Relaxed crystal structures

Na2CoSi4O10 (P-1), relaxed in r2SCAN+U:
{"group": "P-1", "cell": {"a": 6.948, "b": 7.68, "c": 9.789, "alpha": 101.32, "beta": 102.72, "gamma": 115.48}, "sites": [["Na", "2i", 0.1601, 0.2578, 0.4781], ["Na", "2i", 0.2369, 0.7745, 0.9213], ["Co", "2i", 0.2552, 0.192, 0.0787], ["Si", "2i", 0.1085, 0.8641, 0.2407], ["Si", "2i", 0.2619, 0.5638, 0.3051], ["Si", "2i", 0.3099, 0.1187, 0.7463], ["Si", "2i", 0.4068, 0.7859, 0.6391], ["O", "2i", 0.0675, 0.8937, 0.0824], ["O", "2i", 0.0743, 0.1245, 0.682], ["O", "2i", 0.0961, 0.6449, 0.2304], ["O", "2i", 0.1547, 0.3266, 0.2265], ["O", "2i", 0.2478, 0.8945, 0.6379], ["O", "2i", 0.2857, 0.5991, 0.4809], ["O", "2i", 0.3501, 0.0466, 0.3647], ["O", "2i", 0.3867, 0.1423, 0.9162], ["O", "2i", 0.435, 0.7087, 0.7759], ["O", "2i", 0.4847, 0.2945, 0.696]]}

NaCoO2 (Pna21), relaxed in r2SCAN+U:
{"group": "Pna2_1", "cell": {"a": 5.75, "b": 6.903, "c": 5.36}, "sites": [["Na", "4a", 0.4251, 0.1233, 0.495], ["Co", "4a", 0.0653, 0.1272, 0.0037], ["O", "4a", 0.0584, 0.0867, 0.3459], ["O", "4a", 0.3757, 0.1623, 0.9268]]}

CoO (P63mc), relaxed in r2SCAN+U:
{"group": "P6_3mc", "cell": {"a": 3.232, "c": 15.78}, "sites": [["Co", "2a", 0, 0, 0], ["Co", "2b", "1/3", "2/3", 0.1668], ["Co", "2b", "1/3", "2/3", 0.8335], ["O", "2a", 0, 0, 0.1253], ["O", "2b", "1/3", "2/3", 0.2923], ["O", "2b", "1/3", "2/3", 0.9589]]}

CoO (Cmc21), relaxed in r2SCAN+U:
{"group": "Cmc2_1", "cell": {"a": 3.241, "b": 5.567, "c": 52.67}, "sites": [["Co", "4a", 0, 0.006, 0], ["Co", "4a", 0, 0.0111, 0.35], ["Co", "4a", 0, 0.0151, 0.1501], ["Co", "4a", 0, 0.3105, 0.6], ["Co", "4a", 0, 0.311, 0.7501], ["Co", "4a", 0, 0.328, 0.9], ["Co", "4a", 0, 0.333, 0.45], ["Co", "4a", 0, 0.345, 0.05], ["Co", "4a", 0, 0.3502, 0.3], ["Co", "4a", 0, 0.3542, 0.2], ["O", "4a", 0, 0.0017, 0.9625], ["O", "4a", 0, 0.0154, 0.3125], ["O", "4a", 0, 0.021, 0.1125], ["O", "4a", 0, 0.3116, 0.7126], ["O", "4a", 0, 0.3204, 0.5624], ["O", "4a", 0, 0.3236, 0.8625], ["O", "4a", 0, 0.3373, 0.4125], ["O", "4a", 0, 0.3408, 0.0124], ["O", "4a", 0, 0.3484, 0.1625], ["O", "4a", 0, 0.355, 0.2625]]}
